Relaxed structures from a DFT study of Ti substituting for Si at the (101) twin boundary in C54 TiSi2

They can include metastable forms and reference structures, such as a clean host or a free molecule. Learned potentials proposed many of the starting structures, and made any amorphous part.

A periodic cell (Si111Ti57), relaxed in r2SCAN with the first 20 atoms held:
168
Lattice="8.228 4.885 0 -8.228 4.885 0 0 0 28.9399" pbc="T T T"
Si 2.457 2.661 0
Ti -3.067 2.868 0
Si -0.41 2.869 0
Si -6.571 5.103 0
Si 1.657 5.103 0
Si -3.704 5.312 0
Ti -1.047 5.31 0
Si 4.524 5.312 0
Ti 7.181 5.31 0
Si 2.457 7.546 0
Ti -3.067 7.753 0
Si -0.41 7.754 0
Ti 1.037 1.695 1.979
Ti -5.151 4.137 1.979
Ti 3.077 4.137 1.979
Ti 1.037 6.58 1.979
Ti 1.037 1.695 26.961
Ti -5.151 4.137 26.961
Ti 3.077 4.137 26.961
Ti 1.037 6.58 26.961
Si 0.29 4.135 2.035
Si -4.404 6.577 2.035
Si 3.823 6.577 2.035
Si 0.29 9.02 2.035
Si -1.76 1.705 2.064
Si -2.353 4.147 2.064
Si 5.874 4.148 2.064
Si -1.761 6.59 2.064
Si -0.306 0.542 4.123
Si -3.807 2.983 4.122
Ti -1.029 2.981 4.123
Si 1.762 2.956 4.091
Si 4.42 2.984 4.121
Si -5.875 5.399 4.09
Ti -3.086 5.423 4.122
Si -0.306 5.427 4.123
Si 2.353 5.398 4.089
Ti 5.143 5.424 4.122
Si 1.76 7.84 4.09
Ti -1.028 7.867 4.122
Si -2.362 1.82 6.194
Si 0.31 1.808 6.187
Si -4.427 4.246 6.185
Ti 1.026 4.249 6.168
Si 3.802 4.248 6.185
Si -1.753 4.262 6.192
Si 6.476 4.264 6.192
Ti -5.139 6.688 6.165
Si -2.359 6.705 6.188
Si 0.312 6.692 6.188
Ti 3.086 6.687 6.168
Ti 1.027 9.132 6.166
Si 2.358 3.084 8.245
Si -6.472 5.522 8.247
Si -3.796 5.525 8.243
Si 2.363 7.96 8.249
Ti -1.027 0.653 8.275
Ti -3.088 3.083 8.278
Si -0.311 3.091 8.264
Ti 5.138 3.091 8.262
Ti -1.025 5.531 8.27
Si 1.745 5.521 8.252
Si 4.42 5.529 8.256
Si -0.31 7.977 8.254
Ti 1.033 1.925 10.316
Ti -5.137 4.346 10.322
Ti 3.084 4.346 10.339
Si -2.356 4.374 10.344
Si 0.301 4.362 10.338
Si 5.867 4.38 10.338
Si -4.424 6.784 10.303
Si -1.771 6.816 10.328
Ti 1.026 6.801 10.332
Si 3.813 6.784 10.334
Si 0.307 9.247 10.319
Si -1.76 1.938 10.364
Si -0.263 0.806 12.409
Si -3.807 3.178 12.433
Si 1.754 3.202 12.393
Si 4.396 3.152 12.357
Si -5.869 5.631 12.37
Ti -3.101 5.614 12.422
Si 2.354 5.627 12.4
Si 1.77 8.074 12.397
Ti -1.011 8.152 12.366
Ti -1.049 3.224 12.489
Ti 5.181 5.608 12.502
Si -0.37 5.687 12.455
Ti 3.001 2.007 14.47
Si 0.383 2.057 14.47
Si -2.447 2.237 14.47
Si 3.705 4.444 14.47
Ti -7.139 4.498 14.47
Si -4.488 4.481 14.47
Ti 1.064 4.493 14.47
Si -1.671 4.753 14.47
Si 6.77 4.801 14.47
Ti 3.06 6.9 14.47
Si 0.322 6.951 14.47
Ti -2.455 7.367 14.47
Ti 5.181 5.607 16.437
Si -0.264 0.805 16.531
Si -3.806 3.177 16.506
Ti -1.048 3.224 16.451
Si 1.754 3.202 16.547
Ti -3.101 5.614 16.518
Si 2.356 5.627 16.54
Si -0.369 5.686 16.485
Si 1.769 8.074 16.543
Si 4.396 3.152 16.583
Si -5.868 5.63 16.57
Ti -1.011 8.151 16.574
Si -1.759 1.937 18.575
Ti 1.033 1.925 18.623
Ti -5.136 4.346 18.618
Ti 3.085 4.345 18.601
Si -2.356 4.372 18.595
Si 0.302 4.362 18.602
Si 5.867 4.379 18.601
Si -4.424 6.784 18.636
Si -1.77 6.815 18.612
Ti 1.027 6.801 18.608
Si 3.813 6.783 18.605
Si 0.308 9.248 18.621
Ti -1.026 0.653 20.665
Ti -3.088 3.082 20.661
Si -0.31 3.09 20.676
Si 2.359 3.084 20.695
Ti 5.138 3.09 20.678
Si -6.472 5.522 20.693
Si -3.796 5.524 20.697
Ti -1.025 5.53 20.67
Si 1.745 5.521 20.688
Si 4.421 5.528 20.684
Si -0.309 7.976 20.686
Si 2.363 7.96 20.69
Si -2.362 1.82 22.745
Si -1.752 4.261 22.747
Si 6.477 4.263 22.747
Si 0.31 1.808 22.753
Si -4.428 4.246 22.755
Ti 1.027 4.249 22.772
Si 3.803 4.248 22.755
Ti -5.139 6.688 22.775
Si -2.359 6.705 22.751
Si 0.312 6.692 22.752
Ti 3.086 6.687 22.772
Ti 1.027 9.132 22.773
Si -0.306 0.542 24.817
Si -3.807 2.982 24.818
Ti -1.029 2.98 24.817
Si 1.762 2.956 24.85
Si 4.421 2.983 24.819
Ti -3.085 5.423 24.818
Si -0.307 5.426 24.817
Ti 5.143 5.424 24.817
Si 1.76 7.84 24.85
Ti -1.028 7.866 24.818
Si -5.875 5.399 24.85
Si 2.353 5.398 24.851
Si -1.758 1.705 26.876
Si -2.355 4.147 26.875
Si 0.291 4.135 26.905
Si 5.873 4.147 26.875
Si -4.405 6.578 26.905
Si -1.759 6.59 26.876
Si 3.823 6.577 26.905
Si 0.291 9.02 26.905

A periodic cell (Si111Ti57), relaxed in r2SCAN with the first 20 atoms held:
168
Lattice="8.228 4.885 0 -8.228 4.885 0 0 0 28.9399" pbc="T T T"
Si 2.457 2.661 0
Ti -3.067 2.868 0
Si -0.41 2.869 0
Si -6.571 5.103 0
Si 1.657 5.103 0
Si -3.704 5.312 0
Ti -1.047 5.31 0
Si 4.524 5.312 0
Ti 7.181 5.31 0
Si 2.457 7.546 0
Ti -3.067 7.753 0
Si -0.41 7.754 0
Ti 1.037 1.695 1.979
Ti -5.151 4.137 1.979
Ti 3.077 4.137 1.979
Ti 1.037 6.58 1.979
Ti 1.037 1.695 26.961
Ti -5.151 4.137 26.961
Ti 3.077 4.137 26.961
Ti 1.037 6.58 26.961
Si 0.291 4.135 2.037
Si -4.405 6.576 2.037
Si 3.824 6.577 2.037
Si 0.29 9.019 2.037
Si -1.76 1.705 2.067
Si -2.354 4.148 2.067
Si 5.875 4.148 2.067
Si -1.759 6.589 2.066
Si -0.307 0.538 4.127
Si 1.761 2.948 4.09
Si -3.808 2.982 4.126
Ti -1.03 2.98 4.129
Si 4.422 2.981 4.126
Si -5.875 5.391 4.092
Ti -3.085 5.421 4.13
Si -0.308 5.424 4.127
Si 2.353 5.392 4.091
Ti 5.143 5.423 4.13
Si 1.761 7.833 4.092
Ti -1.029 7.863 4.129
Si -2.364 1.823 6.207
Si 0.313 1.793 6.189
Si -4.424 4.24 6.199
Ti 1.027 4.232 6.164
Si 3.8 4.243 6.192
Si -1.75 4.264 6.206
Si 6.472 4.261 6.198
Ti -5.138 6.68 6.168
Si -2.361 6.705 6.206
Si 0.311 6.681 6.194
Ti 3.086 6.683 6.168
Ti 1.027 9.119 6.168
Si 2.367 3.056 8.249
Si -6.473 5.495 8.248
Si 1.75 5.485 8.241
Ti -1.028 0.641 8.274
Ti -3.075 3.1 8.304
Si -0.31 3.079 8.267
Ti 5.145 3.085 8.299
Si -3.816 5.531 8.268
Ti -1.035 5.53 8.293
Si 4.421 5.535 8.263
Si 2.362 7.938 8.264
Si -0.315 7.97 8.269
Si -1.744 1.927 10.344
Ti 1.038 1.875 10.317
Ti -5.146 4.35 10.345
Si 0.346 4.288 10.303
Ti 3.087 4.351 10.325
Si -4.418 6.797 10.344
Ti 1.038 6.79 10.284
Si 3.802 6.789 10.347
Si 0.282 9.232 10.339
Si -2.314 4.384 10.438
Si 5.857 4.394 10.37
Si -1.769 6.864 10.395
Ti -0.443 5.646 12.329
Si -0.276 0.762 12.434
Si -3.867 3.183 12.44
Si 1.659 3.222 12.383
Si 4.37 3.22 12.437
Si -5.907 5.621 12.409
Si 2.29 5.625 12.396
Si 1.642 8.022 12.424
Ti -1.067 3.111 12.469
Ti -3.204 5.64 12.495
Ti 5.139 5.645 12.492
Ti -1.082 8.182 12.502
Si -1.624 4.664 14.446
Si -2.356 7.067 14.438
Si 0.387 2.032 14.483
Ti 3.059 2.027 14.465
Si -2.479 2.237 14.486
Ti -7.191 4.487 14.488
Si -4.543 4.455 14.486
Ti 1.023 4.474 14.512
Si 3.677 4.474 14.465
Si 6.554 4.702 14.506
Si 0.344 6.925 14.476
Ti 3.042 6.908 14.48
Ti -3.073 5.645 16.441
Si -0.297 0.769 16.527
Si -3.832 3.208 16.519
Ti -1.041 3.207 16.473
Si 1.762 3.194 16.548
Si 4.409 3.2 16.489
Si -5.873 5.637 16.545
Ti 5.137 5.647 16.468
Si -0.283 5.652 16.545
Ti -1.039 8.095 16.48
Si 1.746 8.079 16.55
Si 2.344 5.641 16.553
Si -1.759 1.948 18.577
Ti 1.031 1.92 18.613
Ti -5.148 4.362 18.612
Si -2.362 4.39 18.573
Si 0.308 4.359 18.614
Ti 3.09 4.358 18.607
Si 5.876 4.384 18.576
Si -4.415 6.8 18.597
Si -1.759 6.824 18.579
Ti 1.026 6.806 18.618
Si 3.804 6.802 18.61
Si 0.304 9.246 18.613
Ti -1.03 0.654 20.655
Ti -3.089 3.097 20.657
Si -0.313 3.095 20.679
Si 2.362 3.078 20.683
Ti 5.138 3.096 20.656
Si -6.478 5.521 20.686
Si -3.805 5.538 20.672
Ti -1.03 5.538 20.658
Si 1.751 5.52 20.687
Si 4.423 5.537 20.677
Si -0.314 7.98 20.68
Si 2.361 7.964 20.687
Si -2.363 1.825 22.739
Si 0.31 1.809 22.747
Si -4.425 4.252 22.746
Si -1.754 4.267 22.741
Si 3.802 4.252 22.747
Si 6.475 4.267 22.74
Si -2.363 6.71 22.739
Si 0.31 6.694 22.748
Ti 1.027 4.249 22.77
Ti -5.143 6.693 22.769
Ti 3.086 6.692 22.77
Ti 1.027 9.134 22.77
Si -0.306 0.544 24.814
Si -3.809 2.986 24.814
Ti -1.03 2.983 24.813
Si 1.76 2.957 24.848
Si 4.419 2.986 24.814
Si -5.875 5.4 24.848
Ti -3.085 5.426 24.812
Si -0.307 5.429 24.814
Si 2.353 5.4 24.848
Ti 5.143 5.426 24.813
Si 1.76 7.842 24.848
Ti -1.031 7.869 24.813
Si -1.758 1.706 26.874
Si -2.356 4.148 26.873
Si 0.29 4.136 26.903
Si 5.872 4.149 26.873
Si -4.404 6.578 26.903
Si -1.759 6.591 26.873
Si 3.824 6.578 26.903
Si 0.29 9.021 26.903

A periodic cell (Si111Ti57), relaxed in r2SCAN with the first 20 atoms held:
168
Lattice="8.228 4.885 0 -8.228 4.885 0 0 0 28.9399" pbc="T T T"
Si 2.457 2.661 0
Ti -3.067 2.868 0
Si -0.41 2.869 0
Si -6.571 5.103 0
Si 1.657 5.103 0
Si -3.704 5.312 0
Ti -1.047 5.31 0
Si 4.524 5.312 0
Ti 7.181 5.31 0
Si 2.457 7.546 0
Ti -3.067 7.753 0
Si -0.41 7.754 0
Ti 1.037 1.695 1.979
Ti -5.151 4.137 1.979
Ti 3.077 4.137 1.979
Ti 1.037 6.58 1.979
Ti 1.037 1.695 26.961
Ti -5.151 4.137 26.961
Ti 3.077 4.137 26.961
Ti 1.037 6.58 26.961
Si 0.291 4.134 2.036
Si -4.406 6.576 2.037
Si 3.823 6.576 2.037
Si 0.292 9.018 2.036
Si -1.761 1.703 2.065
Si -2.354 4.146 2.066
Si 5.873 4.145 2.066
Si -1.761 6.588 2.065
Si -0.31 0.533 4.121
Si 1.76 2.945 4.088
Si -3.809 2.978 4.125
Ti -1.03 2.974 4.125
Si 4.419 2.978 4.127
Si -5.878 5.387 4.09
Ti -3.089 5.418 4.127
Si -0.31 5.418 4.123
Si 2.352 5.388 4.09
Ti 5.141 5.418 4.127
Si 1.76 7.829 4.09
Ti -1.032 7.858 4.129
Si -2.364 1.813 6.199
Si 0.315 1.786 6.182
Si -4.43 4.234 6.194
Ti 1.023 4.23 6.16
Si 3.798 4.235 6.197
Si -1.755 4.258 6.198
Si 6.469 4.25 6.199
Ti -5.139 6.675 6.162
Si -2.371 6.696 6.203
Si 0.307 6.67 6.192
Ti 3.085 6.673 6.168
Ti 1.017 9.107 6.16
Si 2.35 3.044 8.246
Si -0.318 3.066 8.246
Si -6.467 5.47 8.225
Ti -1.028 0.625 8.277
Ti -3.098 3.079 8.275
Ti 5.132 3.076 8.293
Si -3.81 5.522 8.267
Ti -1.029 5.511 8.297
Si 1.738 5.486 8.254
Si 4.415 5.52 8.278
Si -0.316 7.949 8.267
Si 2.354 7.925 8.252
Ti 1.011 1.831 10.253
Si -1.78 1.914 10.346
Ti -5.146 4.328 10.318
Si 0.299 4.29 10.324
Ti 3.084 4.377 10.312
Ti 1.03 6.773 10.338
Si 3.804 6.797 10.35
Si 0.306 9.19 10.34
Si -2.355 4.371 10.356
Si 5.865 4.358 10.379
Si -4.49 6.793 10.372
Si -1.765 6.811 10.372
Si -0.233 0.802 12.417
Si -3.839 3.207 12.437
Ti 1.615 3.238 12.381
Si 4.349 3.202 12.423
Si -5.843 5.627 12.377
Si 2.4 5.685 12.435
Si 1.756 8.086 12.407
Ti -1.154 3.195 12.474
Ti -3.046 5.638 12.481
Si -0.229 5.594 12.465
Ti 5.184 5.652 12.492
Ti -1.038 8.083 12.485
Si 3.642 4.477 14.415
Ti 3.072 2.02 14.49
Si 0.411 2.093 14.484
Si -2.446 2.233 14.501
Ti -7.178 4.498 14.483
Si -4.519 4.487 14.473
Si -1.654 4.704 14.498
Si 6.587 4.691 14.468
Ti 3.078 6.949 14.499
Si 0.416 6.955 14.486
Si -2.467 7.135 14.471
Ti 1.03 4.543 14.566
Si -0.283 0.789 16.533
Si -3.82 3.225 16.523
Ti -1.022 3.229 16.479
Si 4.4 3.23 16.498
Ti -3.083 5.667 16.473
Ti 5.158 5.663 16.47
Ti -1.039 8.118 16.462
Si 1.772 3.205 16.576
Si -5.881 5.65 16.557
Si -0.281 5.684 16.553
Si 2.376 5.661 16.567
Si 1.756 8.098 16.558
Ti 1.033 1.933 18.627
Si -1.754 1.963 18.586
Ti -5.139 4.378 18.619
Si -2.347 4.407 18.584
Si 0.318 4.379 18.625
Ti 3.096 4.377 18.622
Si 5.876 4.405 18.583
Si -4.413 6.817 18.609
Ti 1.037 6.823 18.627
Si 3.816 6.819 18.614
Si -1.756 6.851 18.582
Si 0.31 9.26 18.618
Ti -1.026 0.666 20.664
Ti -3.081 3.11 20.661
Si -0.306 3.108 20.685
Si 2.365 3.088 20.692
Ti 5.145 3.11 20.662
Si -6.472 5.53 20.694
Si 1.756 5.532 20.695
Si -3.802 5.551 20.68
Ti -1.026 5.554 20.663
Si 4.428 5.551 20.684
Si -0.307 7.993 20.683
Si 2.367 7.974 20.691
Si -2.358 1.834 22.744
Si -1.75 4.277 22.744
Si 6.478 4.277 22.745
Si -2.359 6.719 22.743
Si 0.314 1.817 22.752
Si -4.42 4.26 22.75
Ti 1.031 4.257 22.776
Si 3.806 4.26 22.752
Ti -5.138 6.7 22.775
Si 0.314 6.702 22.752
Ti 3.089 6.701 22.775
Ti 1.03 9.143 22.775
Si -0.304 0.549 24.817
Si -3.807 2.992 24.817
Ti -1.029 2.989 24.815
Si 4.42 2.992 24.817
Ti -3.083 5.432 24.815
Si -0.304 5.434 24.817
Ti 5.145 5.432 24.816
Ti -1.028 7.874 24.816
Si 1.762 2.962 24.852
Si -5.873 5.404 24.851
Si 2.354 5.404 24.851
Si 1.762 7.847 24.851
Si -1.758 1.709 26.875
Si 0.29 4.137 26.904
Si -2.355 4.151 26.875
Si 5.873 4.151 26.875
Si -4.403 6.579 26.904
Si -1.759 6.593 26.875
Si 3.825 6.579 26.904
Si 0.289 9.022 26.904

A periodic cell (Si111Ti57), relaxed in r2SCAN with the first 20 atoms held:
168
Lattice="8.228 4.885 0 -8.228 4.885 0 0 0 28.9399" pbc="T T T"
Si 2.457 2.661 0
Ti -3.067 2.868 0
Si -0.41 2.869 0
Si -6.571 5.103 0
Si 1.657 5.103 0
Si -3.704 5.312 0
Ti -1.047 5.31 0
Si 4.524 5.312 0
Ti 7.181 5.31 0
Si 2.457 7.546 0
Ti -3.067 7.753 0
Si -0.41 7.754 0
Ti 1.037 1.695 1.979
Ti -5.151 4.137 1.979
Ti 3.077 4.137 1.979
Ti 1.037 6.58 1.979
Ti 1.037 1.695 26.961
Ti -5.151 4.137 26.961
Ti 3.077 4.137 26.961
Ti 1.037 6.58 26.961
Si 0.291 4.135 2.035
Si -4.405 6.577 2.035
Si 3.823 6.577 2.035
Si 0.29 9.02 2.035
Si -1.76 1.705 2.063
Si -2.354 4.147 2.063
Si 5.874 4.148 2.063
Si -1.76 6.589 2.064
Si -0.308 0.541 4.123
Si -3.808 2.983 4.122
Ti -1.029 2.981 4.122
Si 1.761 2.954 4.088
Si 4.421 2.983 4.122
Si -5.877 5.398 4.088
Ti -3.086 5.422 4.121
Si -0.306 5.425 4.122
Si 2.352 5.398 4.09
Ti 5.142 5.423 4.121
Si 1.761 7.84 4.089
Ti -1.028 7.865 4.122
Si -2.362 1.817 6.19
Si 0.314 1.805 6.185
Si -4.428 4.248 6.185
Ti 1.027 4.245 6.163
Si 3.8 4.247 6.186
Si -1.753 4.259 6.193
Si 6.473 4.259 6.188
Ti -5.138 6.688 6.164
Si -2.36 6.703 6.191
Si 0.312 6.69 6.188
Ti 3.088 6.689 6.168
Ti 1.025 9.131 6.164
Si 2.362 3.075 8.248
Si -6.474 5.518 8.246
Si 1.751 5.516 8.246
Ti -1.027 0.636 8.262
Ti -3.093 3.088 8.266
Si -0.314 3.087 8.251
Ti 5.138 3.085 8.274
Si -3.806 5.531 8.259
Ti -1.028 5.532 8.269
Si 4.427 5.527 8.257
Si -0.316 7.967 8.253
Si 2.362 7.962 8.254
Si -1.752 1.904 10.316
Ti 1.042 1.918 10.309
Ti 3.078 4.349 10.33
Ti -5.155 4.364 10.336
Si -2.353 4.371 10.348
Si 0.311 4.358 10.318
Si -4.408 6.794 10.331
Ti 1.034 6.806 10.313
Si 3.806 6.8 10.325
Si 0.303 9.241 10.327
Si 5.861 4.365 10.351
Si -1.76 6.815 10.355
Ti -1.069 3.21 12.341
Si -0.302 0.731 12.362
Si -3.829 3.197 12.423
Si 1.726 3.202 12.427
Si 4.401 3.202 12.431
Si 2.37 5.644 12.381
Si -5.922 5.652 12.443
Si -0.271 5.653 12.411
Si 1.731 8.081 12.389
Ti -3.065 5.622 12.497
Ti 5.169 5.645 12.475
Ti -1.058 8.07 12.475
Ti 3.117 2.038 14.47
Ti 0.275 2.111 14.471
Si -2.416 2.283 14.47
Ti -7.194 4.443 14.47
Si -4.546 4.459 14.47
Si 3.742 4.48 14.47
Si -1.498 4.592 14.47
Ti 1.108 4.574 14.47
Si 6.704 4.776 14.47
Si 0.377 6.933 14.47
Ti 3.072 6.909 14.47
Si -2.413 7.088 14.47
Ti -3.065 5.623 16.443
Si -3.83 3.196 16.517
Si 1.726 3.202 16.512
Si 4.4 3.202 16.509
Ti 5.168 5.645 16.465
Si -5.921 5.653 16.497
Si -0.272 5.652 16.527
Ti -1.059 8.069 16.466
Si -0.303 0.729 16.578
Ti -1.07 3.209 16.599
Si 2.369 5.644 16.559
Si 1.73 8.081 16.551
Si -1.753 1.903 18.624
Ti 1.041 1.918 18.63
Ti 3.078 4.349 18.609
Ti -5.156 4.364 18.604
Si -2.354 4.37 18.591
Si 0.31 4.359 18.622
Si 5.86 4.364 18.589
Si -4.409 6.793 18.609
Si -1.76 6.814 18.585
Ti 1.034 6.807 18.626
Si 3.805 6.8 18.614
Si 0.303 9.241 18.613
Ti -1.028 0.636 20.678
Ti -3.093 3.088 20.674
Si -0.315 3.086 20.689
Si 2.361 3.075 20.692
Ti 5.137 3.084 20.666
Si -6.475 5.518 20.694
Si -3.807 5.53 20.681
Ti -1.029 5.532 20.671
Si 1.751 5.516 20.694
Si 4.426 5.527 20.683
Si -0.316 7.966 20.687
Si 2.362 7.962 20.686
Si -1.754 4.258 22.747
Si -2.361 6.703 22.748
Si -2.363 1.817 22.75
Si 0.314 1.805 22.755
Si -4.428 4.248 22.755
Ti 1.026 4.245 22.776
Si 3.8 4.247 22.754
Si 6.473 4.258 22.752
Ti -5.139 6.688 22.776
Si 0.311 6.69 22.752
Ti 3.087 6.689 22.772
Ti 1.025 9.131 22.776
Si -0.309 0.54 24.817
Si -3.808 2.983 24.818
Ti -1.029 2.981 24.818
Si 4.421 2.982 24.818
Ti -3.086 5.422 24.819
Si -0.307 5.425 24.818
Ti 5.141 5.422 24.819
Ti -1.028 7.865 24.819
Si 1.761 2.955 24.852
Si -5.877 5.398 24.852
Si 2.352 5.398 24.85
Si 1.761 7.84 24.851
Si -1.76 1.705 26.876
Si -2.355 4.147 26.876
Si 0.291 4.136 26.905
Si 5.873 4.148 26.876
Si -4.405 6.577 26.905
Si -1.76 6.589 26.876
Si 3.823 6.578 26.905
Si 0.29 9.02 26.905

A slab (Si111Ti57, net moment 2.2 μB), relaxed in r2SCAN with the first 20 atoms held:
168
Lattice="8.228 4.885 0 -8.228 4.885 0 0 0 39.89" pbc="T T F"
Ti 1.039 1.684 16.907
Ti -5.15 4.126 16.907
Ti 3.078 4.126 16.907
Ti 1.039 6.569 16.907
Si 2.454 2.659 18.899
Ti -3.07 2.854 18.903
Si -0.406 2.855 18.904
Si -6.565 5.101 18.899
Si 1.663 5.101 18.899
Si -3.705 5.297 18.904
Ti -1.041 5.296 18.903
Si 4.523 5.297 18.904
Ti 7.187 5.296 18.903
Si 2.454 7.544 18.899
Ti -3.07 7.739 18.903
Si -0.406 7.74 18.904
Ti 1.041 1.681 20.889
Ti -5.151 4.123 20.889
Ti 3.077 4.123 20.889
Ti 1.041 6.566 20.889
Si 4.357 3.164 6.248
Si 1.621 3.797 6.298
Si -0.317 0.67 6.441
Ti -5.821 6.257 6.36
Ti -0.924 3.118 6.499
Si -3.616 3.186 6.545
Ti -2.951 5.637 6.485
Si -0.318 5.595 6.521
Ti 5.229 5.588 6.494
Si 2.612 5.996 6.466
Ti -1.149 8.024 6.509
Si 1.466 8.554 6.578
Si -1.758 1.872 8.544
Ti 1.004 1.951 8.522
Ti -5.117 4.348 8.48
Ti 3.082 4.339 8.474
Si -4.41 6.77 8.496
Ti 1.039 6.836 8.473
Si 3.825 6.786 8.542
Si -2.302 4.315 8.553
Si 5.844 4.319 8.554
Si 0.327 4.389 8.577
Si -1.781 6.768 8.572
Si 0.274 9.255 8.613
Ti -1.035 0.62 10.629
Ti -3.072 3.063 10.626
Si -0.296 3.061 10.645
Si 2.366 3.092 10.605
Ti 5.125 3.054 10.61
Si -6.462 5.534 10.614
Si -3.827 5.498 10.607
Ti -1.029 5.504 10.633
Si 1.761 5.544 10.6
Si 4.411 5.507 10.63
Si -0.304 7.942 10.648
Si 2.38 7.98 10.608
Si -2.365 1.798 12.703
Si 0.319 1.794 12.704
Si -4.419 4.236 12.696
Si -1.748 4.239 12.703
Ti 1.034 4.239 12.701
Si 3.803 4.236 12.699
Si 6.481 4.241 12.704
Ti -5.14 6.68 12.701
Si -2.366 6.684 12.696
Si 0.319 6.677 12.705
Ti 3.089 6.679 12.702
Ti 1.034 9.121 12.702
Si -0.304 0.522 14.766
Si 1.759 2.945 14.791
Si -3.81 2.965 14.766
Ti -1.029 2.962 14.773
Si 4.42 2.964 14.767
Si -5.87 5.387 14.79
Ti -3.082 5.406 14.771
Si -0.305 5.407 14.769
Si 2.356 5.387 14.789
Ti 5.145 5.403 14.772
Ti -1.03 7.847 14.77
Si 1.762 7.831 14.792
Si -1.756 1.69 16.836
Si -2.355 4.133 16.835
Si 5.874 4.133 16.836
Si -1.757 6.576 16.835
Si 0.292 4.123 16.862
Si -4.403 6.566 16.862
Si 3.824 6.565 16.863
Si 0.293 9.009 16.861
Si 0.291 4.122 20.943
Si -4.401 6.564 20.943
Si 3.826 6.564 20.944
Si 0.291 9.006 20.943
Si -1.757 1.69 20.972
Si -2.354 4.132 20.973
Si 5.873 4.132 20.973
Si -1.756 6.575 20.973
Si -0.306 0.525 23.036
Si 1.761 2.94 23.003
Si -3.806 2.967 23.038
Ti -1.03 2.965 23.038
Si 4.421 2.968 23.038
Si -5.871 5.382 23.004
Ti -3.082 5.408 23.038
Si -0.306 5.41 23.038
Si 2.356 5.382 23.004
Ti 5.147 5.409 23.039
Si 1.76 7.824 23.003
Ti -1.031 7.851 23.039
Si -2.364 1.806 25.119
Si 0.313 1.785 25.103
Si -4.423 4.231 25.108
Si -1.753 4.249 25.112
Ti 1.031 4.228 25.084
Si 3.809 4.233 25.109
Si 6.479 4.249 25.119
Ti -5.141 6.672 25.085
Si -2.362 6.69 25.114
Si 0.312 6.673 25.108
Ti 3.086 6.672 25.086
Ti 1.032 9.112 25.084
Ti -1.028 0.636 27.211
Ti -3.081 3.077 27.21
Si -0.322 3.068 27.162
Si 2.364 3.056 27.168
Ti 5.141 3.075 27.2
Si -6.479 5.496 27.169
Si -3.801 5.512 27.182
Ti -1.033 5.515 27.203
Si 1.754 5.503 27.167
Si 4.423 5.52 27.191
Si 2.373 7.946 27.173
Si -0.31 7.957 27.18
Ti 1.031 1.886 29.239
Si 0.3 4.313 29.203
Ti 3.08 4.34 29.244
Si -4.424 6.772 29.235
Si -1.738 1.946 29.321
Ti -5.148 4.334 29.257
Si -2.376 4.381 29.309
Si 5.871 4.367 29.28
Si -1.76 6.815 29.283
Ti 1.037 6.778 29.25
Si 3.834 6.788 29.271
Si 0.296 9.215 29.257
Si -0.199 5.61 31.192
Si -0.303 0.753 31.334
Si 1.737 3.165 31.314
Si 4.345 3.177 31.29
Si -5.908 5.608 31.313
Si 2.363 5.619 31.322
Si 1.77 8.05 31.342
Si -3.77 3.174 31.402
Ti 5.147 5.587 31.386
Ti -3.102 5.656 31.423
Ti -1.041 8.039 31.425
Ti -1.05 3.223 31.499
Si -4.586 4.478 33.319
Si -1.327 5.425 33.299
Si 0.337 2.04 33.393
Ti 2.976 2.025 33.377
Ti -7.164 4.488 33.386
Ti 1.067 4.476 33.358
Si 3.633 4.477 33.369
Si 6.732 4.694 33.444
Ti 3.058 6.896 33.4
Si -2.739 7.454 33.439
Si -2.576 1.988 33.528
Si 0.528 6.974 33.505
